Relaxed surfaces of SbTe5 (P2/m)

Miller indices refer to the conventional cell with roughly a = 5.9 Å, b = 4.5 Å, c = 7.4 Å, beta = 95.6°. A slab's termination, or an adsorbate's site, needn't be the most stable one. Unless it was free, the lattice is the bulk crystal's, which may come from another functional.

A (011) slab (10 Sb and 50 Te atoms), relaxed in r2SCAN+D4:
60
Lattice="8.5157 0 0 0.9939 11.7636 0 0 0 33.3026" pbc="T T F"
Sb 3.079 5.729 7.167
Te 7.732 11.681 7.569
Te 0.789 7.169 8.03
Te 4.489 1.462 8.125
Te 5.201 7.256 8.108
Te 0.259 1.815 8.443
Te 6.971 3.838 9.329
Te 2.885 3.909 9.348
Te 3.119 9.812 9.739
Te 7.461 9.807 9.755
Sb 0.53 5.644 10.388
Te 4.931 5.951 10.77
Te 5.28 11.649 10.977
Sb 0.11 0.038 11.083
Te 2.658 8.054 11.801
Te 7.141 7.485 11.865
Te 2.217 1.801 12.076
Te 6.405 1.773 12.202
Te 4.489 4.37 13.344
Te 5.206 10.026 13.48
Te 0.895 10.053 13.503
Te 8.754 4.072 13.649
Sb 6.224 0.157 14.652
Te 2.416 6.037 14.687
Te 1.988 0.196 14.799
Sb 6.56 6.036 14.83
Te 8.332 2.245 15.762
Te 4.52 7.917 15.867
Te 4.122 2.023 15.98
Te 8.787 7.809 16.078
Te 2.666 10.434 17.224
Te 6.337 4.456 17.322
Te 6.932 10.326 17.435
Te 2.127 4.234 17.541
Sb 3.899 0.444 18.472
Te 8.471 6.283 18.503
Te 8.043 0.442 18.615
Sb 4.235 6.322 18.65
Te 1.704 2.407 19.653
Te 2.042 8.189 19.8
Te 6.247 8.217 19.823
Te 5.97 2.109 19.959
Te 4.053 4.706 21.1
Te 8.242 4.678 21.227
Te 4.312 10.758 21.438
Te 8.795 10.189 21.502
Sb 1.833 6.441 22.219
Te 6.173 6.593 22.325
Te 5.528 0.528 22.532
Sb 1.413 0.836 22.915
Te 3.991 8.436 23.547
Te 8.333 8.43 23.564
Te 3.487 2.641 23.974
Te 7.574 2.571 23.955
Te 1.685 4.664 24.859
Te 5.97 5.017 25.177
Te 6.252 10.986 25.195
Te 2.148 11.074 25.273
Te 3.721 6.561 25.733
Sb 7.38 0.75 26.136

A (111) slab (5 Sb and 25 Te atoms), relaxed in r2SCAN+D4:
30
Lattice="7.4101 0 0 2.137 8.2432 0 0 0 26.8545" pbc="T T F"
Te 0.062 0.107 7.125
Te 6.339 7.307 7.085
Te 8.499 4.327 7.203
Te 3.805 5.919 7.259
Sb 2.66 1.628 7.361
Te 5.51 3.076 7.366
Te 5.66 2.62 10.095
Sb 7.358 0.036 10.236
Te 2.551 1.495 10.233
Te 8.396 4.32 10.22
Te 3.798 5.694 10.397
Te 6.666 6.82 10.368
Te 8.393 3.908 13.181
Te 2.085 8.033 13.281
Te 5.771 2.389 13.427
Sb 6.839 6.511 13.427
Te 4.183 4.989 13.574
Te 3.148 0.871 13.674
Te 7.012 6.202 16.486
Te 2.47 7.327 16.457
Te 3.145 0.459 16.635
Te 1.579 3.284 16.621
Sb 4.183 4.742 16.618
Te 5.881 2.158 16.759
Te 6.031 1.702 19.489
Sb 1.471 3.151 19.494
Te 2.463 7.102 19.595
Te 3.042 0.451 19.651
Te 4.069 4.671 19.73
Te 7.339 5.715 19.77

A (10-1) slab (8 Sb and 40 Te atoms), relaxed in r2SCAN+D4:
48
Lattice="8.9592 0 0 0 8.8785 0 0 0 33.4449" pbc="T T F"
Sb 0 0.507 7.903
Te 2.19 7.664 8.239
Te 6.769 7.664 8.239
Te 0 5.141 8.923
Te 4.48 5.101 8.933
Te 2.277 3.264 9.694
Te 6.683 3.264 9.694
Te 4.48 1.182 10.52
Te 0 1.38 10.579
Te 2.194 7.752 11.198
Te 6.765 7.752 11.198
Sb 0 5.753 11.908
Sb 4.48 5.707 11.974
Te 2.258 3.775 12.808
Te 6.702 3.775 12.808
Te 4.48 1.385 13.41
Te 0 1.411 13.965
Te 2.241 8.252 14.245
Te 6.718 8.252 14.245
Te 0 6.312 14.901
Te 4.48 6.296 14.879
Te 2.297 3.95 15.845
Te 6.662 3.95 15.845
Sb 4.48 2.009 16.622
Sb 0 1.957 16.823
Te 2.183 0.016 17.599
Te 6.777 0.016 17.599
Te 4.48 6.533 18.544
Te 0 6.549 18.566
Te 2.238 4.593 19.2
Te 6.721 4.593 19.2
Te 4.48 2.555 19.48
Te 0 2.581 20.035
Te 2.222 0.191 20.637
Te 6.737 0.191 20.637
Sb 0 7.138 21.471
Sb 4.48 7.092 21.537
Te 2.285 5.093 22.247
Te 6.674 5.093 22.247
Te 4.48 2.586 22.866
Te 0 2.784 22.924
Te 2.203 0.702 23.75
Te 6.756 0.702 23.75
Te 0 7.744 24.511
Te 4.48 7.704 24.522
Te 2.289 5.181 25.205
Te 6.67 5.181 25.205
Sb 4.48 3.459 25.541

A (001) slab (2 Sb and 10 Te atoms), relaxed in r2SCAN+D4 with the first 5 atoms held:
12
Lattice="4.4796 0 0 0 5.9027 0 0 0 27.6887" pbc="T T F"
Te 2.24 4.218 10.782
Sb 0 0 12.062
Te 2.24 1.685 13.342
Te 0 3.839 14.347
Te 2.24 5.544 15.666
Te 0 3.963 7.253
Te 2.24 5.737 8.321
Te 0 1.72 9.51
Te 0 1.406 17.023
Te 2.24 3.946 18.474
Sb 0 0.074 19.504
Te 2.24 2.009 20.515

A (102) slab (10 Sb and 50 Te atoms), relaxed in r2SCAN+rVV10:
60
Lattice="8.8452 0 0 0 14.6921 0 0 0 28.9075" pbc="T T F"
Sb 8.622 14.519 7.184
Te 2.151 7.272 7.255
Te 2.16 4.535 7.686
Te 6.903 4.487 7.923
Te 4.333 11.252 7.936
Te 8.781 11.788 7.91
Te 6.319 0.507 8.645
Te 1.84 0.914 8.833
Te 0.117 8.104 8.9
Te 4.7 8.773 8.922
Sb 4.786 5.008 9.782
Sb 0.064 5.084 9.82
Te 2.087 12.372 9.984
Te 6.513 12.553 10.016
Te 0.194 2.219 10.778
Te 4.613 2.366 10.899
Te 6.671 9.65 11.065
Te 2.119 9.678 11.092
Te 6.695 6.002 11.743
Te 4.32 13.403 11.823
Te 8.658 13.488 11.867
Te 2.465 6.347 12.019
Te 6.792 3.233 12.916
Te 2.453 3.374 13.003
Sb 4.361 10.578 13.005
Sb 8.778 10.633 13.09
Te 2.176 0.44 13.917
Te 4.264 7.595 13.926
Te 8.742 7.756 13.942
Te 6.61 0.359 13.981
Te 2.187 11.524 14.926
Te 4.319 4.127 14.966
Te 8.686 4.287 14.981
Te 6.599 11.443 14.991
Sb 4.356 1.25 15.818
Sb 8.784 1.305 15.902
Te 6.875 8.509 15.904
Te 2.37 8.65 15.991
Te 6.888 5.536 16.889
Te 4.235 13.087 17.041
Te 8.742 13.171 17.085
Te 2.273 5.881 17.164
Te 2.249 2.233 17.843
Te 6.542 2.205 17.815
Te 0.19 9.517 18.008
Te 4.617 9.664 18.13
Te 2.09 14.022 18.892
Te 6.509 14.203 18.924
Sb 4.486 6.799 19.088
Sb 0.364 6.875 19.126
Te 0.278 3.11 19.985
Te 4.539 3.779 20.007
Te 6.263 10.969 20.074
Te 1.896 11.376 20.262
Te 4.359 0.095 20.997
Te 8.756 0.631 20.972
Te 2.48 7.396 20.985
Te 6.582 7.348 21.221
Te 6.574 4.61 21.653
Sb 4.199 12.056 21.724

A (10-1) slab (8 Sb and 40 Te atoms), relaxed in r2SCAN+rVV10:
48
Lattice="8.8452 0 0 0 8.8655 0 0 0 33.6728" pbc="T T F"
Sb 0 0.217 8.007
Te 2.194 7.366 8.321
Te 6.651 7.366 8.321
Te 4.423 4.804 9.039
Te 0 4.853 9.018
Te 2.244 2.943 9.798
Te 6.601 2.943 9.798
Te 4.423 0.848 10.605
Te 0 1.039 10.698
Te 2.177 7.418 11.302
Te 6.668 7.418 11.302
Sb 0 5.408 12.001
Sb 4.423 5.363 12.08
Te 2.218 3.421 12.904
Te 6.627 3.421 12.904
Te 4.423 1.053 13.52
Te 0 1.067 14.075
Te 2.214 7.878 14.348
Te 6.631 7.878 14.348
Te 0 5.923 15.002
Te 4.423 5.891 14.999
Te 2.258 3.558 15.973
Te 6.587 3.558 15.973
Sb 4.423 1.593 16.727
Sb 0 1.549 16.946
Te 2.164 8.449 17.7
Te 6.681 8.449 17.7
Te 0 6.117 18.674
Te 4.423 6.084 18.671
Te 2.208 4.129 19.325
Te 6.637 4.129 19.325
Te 4.423 2.075 19.598
Te 0 2.089 20.153
Te 2.204 8.586 20.768
Te 6.641 8.586 20.768
Sb 0 6.645 21.593
Sb 4.423 6.599 21.671
Te 2.246 4.59 22.371
Te 6.599 4.59 22.371
Te 4.423 2.103 22.975
Te 0 2.294 23.068
Te 2.179 0.199 23.875
Te 6.667 0.199 23.875
Te 0 7.203 24.633
Te 4.423 7.154 24.655
Te 2.229 4.642 25.352
Te 6.617 4.642 25.352
Sb 4.423 2.925 25.665
